Relaxed structures: PdSn4 with Co on 2 of 4 Pd sites

The cell and atoms relaxed within their starting symmetry. The learned potential PET-MAD chose the sites of any additives.

The crystal (CoPdSn8), relaxed in r2SCAN:
{"group": "C222", "cell": {"a": 6.334, "b": 11.619, "c": 6.291}, "sites": [["Co", "2b", 0, 0.5, 0], ["Pd", "2d", 0, 0, 0.5], ["Sn", "8l", 0.1717, 0.3732, 0.3143], ["Sn", "8l", 0.189, 0.1247, 0.8286]]}
